Relaxed structures: F-43m GaP(110) on Pm-3m LaAlO3(110)

3 cells of GaP(110) on 3 of LaAlO3(110), with [1-1-2] along [1-11]; the film is strained by −1.8% and −1.8% in the plane and +1.1% along its normal. The learned potential PET-MAD placed the film on the substrate, for up to three pairs of terminations. DFT then relaxed up to 6 Å on each side of the interface, with the rest of the substrate held and the rest of the film rigid, and the same atoms of each slab alone.

The interface (21 Al, 30 Ga, 21 La, 63 O and 30 P atoms), relaxed in r2SCAN+rVV10:
165
Lattice="3.7748 5.3384 0 -7.5497 5.3384 0 0 0 51.2" pbc="T T F"
O -5.662 4.324 6.846
O -1.887 4.324 6.846
O 1.888 4.324 6.846
O 0.001 2.528 7.746
O -3.774 7.867 7.746
O 0.001 7.867 7.746
La -3.774 5.275 7.81
La 0.001 5.275 7.81
La -3.774 10.614 7.81
Al -1.886 2.825 7.92
Al 1.889 2.824 7.92
Al -1.886 8.163 7.92
O -5.661 6.617 9.055
O -1.886 6.617 9.055
O 1.889 6.617 9.055
O -1.887 3.895 9.372
O 1.887 3.895 9.372
O -1.887 9.234 9.372
O 0 0.019 10.53
Al -5.661 5.342 10.53
Al -1.886 5.342 10.53
Al 1.888 5.342 10.53
O -3.774 5.357 10.53
O 0 5.357 10.53
La -0.002 2.647 10.556
La -3.777 7.986 10.556
La -0.002 7.985 10.556
O -1.887 1.38 11.823
O -5.662 6.718 11.823
O -1.887 6.718 11.823
O -5.66 4.064 11.938
O -1.885 4.064 11.938
O 1.889 4.064 11.938
La 0 0 13.206
O -3.775 2.669 13.206
Al -1.887 2.669 13.206
O 0 2.669 13.206
Al 1.887 2.669 13.206
La -3.775 5.338 13.206
La 0 5.338 13.206
O -3.775 8.008 13.206
Al -1.887 8.008 13.206
O -1.887 1.335 14.541
O -5.662 4.004 14.541
O -1.887 4.004 14.541
O 1.887 4.004 14.541
O -5.662 6.673 14.541
O -1.887 6.673 14.541
O 0 0 15.875
La -3.775 2.669 15.875
La 0 2.669 15.875
Al -5.662 5.338 15.875
O -3.775 5.338 15.875
Al -1.887 5.338 15.875
O 0 5.338 15.875
Al 1.887 5.338 15.875
La -3.775 8.008 15.875
O -1.887 1.335 17.21
O -5.662 4.004 17.21
O -1.887 4.004 17.21
O 1.887 4.004 17.21
O -5.662 6.673 17.21
O -1.887 6.673 17.21
La 0 0 18.544
O -3.775 2.669 18.544
Al -1.887 2.669 18.544
O 0 2.669 18.544
Al 1.887 2.669 18.544
La -3.775 5.338 18.544
La 0 5.338 18.544
O -3.775 8.008 18.544
Al -1.887 8.008 18.544
O 1.894 4.036 19.838
O -5.654 4.075 19.809
O -1.886 1.37 19.919
O -1.902 4.031 19.867
O -5.666 6.715 19.948
O -1.902 6.723 19.946
O -0.026 0.026 21.212
La -0.039 2.626 21.198
Al -5.668 5.325 21.238
Al -1.875 5.334 21.234
O -0.006 5.338 21.158
Al 1.869 5.326 21.193
La -3.759 8.011 21.19
La -0.015 8.012 21.249
O -3.757 5.364 21.276
O -1.933 9.207 22.354
O 1.817 3.938 22.46
O -1.843 3.963 22.535
O -5.666 6.524 22.721
O -1.783 6.579 22.735
O 1.803 6.566 22.678
Al 1.867 2.676 23.745
O -3.771 7.964 23.727
O -0.051 2.502 23.806
O -3.765 2.774 23.78
La 0.038 5.218 23.841
Al -1.928 2.685 23.888
La -3.654 5.395 23.932
Al -1.851 8.16 23.862
La 3.683 5.242 23.963
O -5.528 4.449 24.826
O 1.855 3.755 25.146
O -1.799 4.049 25.225
Ga 0.188 6.528 26.539
P -2.107 7.337 26.453
P 0.283 0.699 26.709
Ga 1.028 2.942 26.681
P -0.917 4.24 26.669
Ga -5.72 4.309 26.771
Ga -3.401 7.102 28.441
P -4.137 4.897 28.476
Ga -2.177 3.67 28.598
P -5.204 8.625 28.564
Ga 2.945 5.546 28.671
P 1.002 6.772 28.689
Ga 1.057 2.794 30.486
P -0.885 4.098 30.507
Ga -5.283 4.504 30.5
P -2.217 7.618 30.459
P -7.132 5.903 30.577
Ga -0.292 6.337 30.555
P 2.242 3.202 32.456
Ga -2.142 3.655 32.456
P -4.05 4.981 32.456
Ga 2.891 5.434 32.456
P 0.983 6.761 32.456
Ga -3.4 7.214 32.456
P 0.354 0.532 34.398
Ga 1.004 2.765 34.399
P -0.904 4.091 34.398
Ga -5.288 4.545 34.399
Ga -0.255 6.324 34.399
P -2.162 7.65 34.398
P 2.242 3.202 36.341
Ga -2.142 3.655 36.342
P -4.05 4.981 36.341
Ga 2.891 5.434 36.342
P 0.983 6.761 36.341
Ga -3.4 7.214 36.342
P 0.354 0.532 38.284
Ga 1.004 2.765 38.284
P -0.904 4.091 38.284
Ga -5.288 4.545 38.284
Ga -0.255 6.324 38.284
P -2.162 7.65 38.284
P 2.219 3.19 40.244
Ga -2.155 3.646 40.2
P -4.073 4.969 40.244
Ga 2.878 5.425 40.2
P 0.96 6.749 40.244
Ga -3.414 7.205 40.2
P 0.353 0.524 42.144
P -0.906 4.082 42.144
P -2.164 7.641 42.144
Ga 1.008 2.758 42.245
Ga -5.283 4.537 42.245
Ga -0.25 6.317 42.245
Ga -2.502 3.518 43.715
Ga 2.531 5.297 43.715
Ga -3.761 7.076 43.715
P 2.08 3.135 44.33
P -4.212 4.914 44.33
P 0.822 6.693 44.33

The strained slab of F-43m GaP(110) alone (30 Ga and 30 P atoms), relaxed in r2SCAN+rVV10:
60
Lattice="3.7748 5.3384 0 -7.5497 5.3384 0 0 0 32" pbc="T T F"
P -0.146 0.471 7.04
P -1.405 4.03 7.04
P -2.663 7.589 7.04
Ga 0.304 2.633 7.656
Ga -5.987 4.413 7.655
Ga -0.954 6.192 7.656
Ga -2.475 3.654 9.127
Ga 2.558 5.433 9.127
Ga -3.734 7.213 9.127
P 1.901 3.198 9.228
P -4.39 4.978 9.228
P 0.643 6.758 9.227
P -0.004 0.528 11.128
P -1.262 4.087 11.128
P -2.521 7.646 11.128
Ga 0.652 2.762 11.171
Ga -5.639 4.542 11.171
Ga -0.606 6.321 11.171
P 1.904 3.208 13.086
Ga -2.48 3.661 13.086
P -4.387 4.988 13.086
Ga 2.554 5.441 13.086
P 0.646 6.767 13.086
Ga -3.738 7.22 13.086
P 0.017 0.539 15.028
Ga 0.666 2.772 15.029
P -1.242 4.098 15.028
Ga -5.625 4.551 15.029
Ga -0.592 6.33 15.029
P -2.5 7.657 15.028
P 1.904 3.208 16.971
Ga -2.48 3.661 16.972
P -4.387 4.988 16.971
Ga 2.554 5.441 16.972
P 0.646 6.767 16.971
Ga -3.738 7.22 16.972
P 0.017 0.539 18.914
Ga 0.666 2.772 18.914
P -1.242 4.098 18.914
Ga -5.625 4.551 18.914
Ga -0.592 6.33 18.914
P -2.5 7.657 18.914
Ga -2.493 3.652 20.829
Ga 2.54 5.432 20.829
Ga -3.751 7.211 20.829
P 1.881 3.196 20.874
P -4.41 4.976 20.874
P 0.623 6.755 20.874
P 0.015 0.53 22.774
P -1.243 4.089 22.774
P -2.501 7.648 22.774
Ga 0.671 2.764 22.875
Ga -5.62 4.544 22.875
Ga -0.587 6.323 22.875
Ga -2.84 3.524 24.345
Ga 2.193 5.303 24.345
Ga -4.098 7.083 24.345
P 1.742 3.141 24.96
P -4.549 4.92 24.96
P 0.484 6.7 24.96
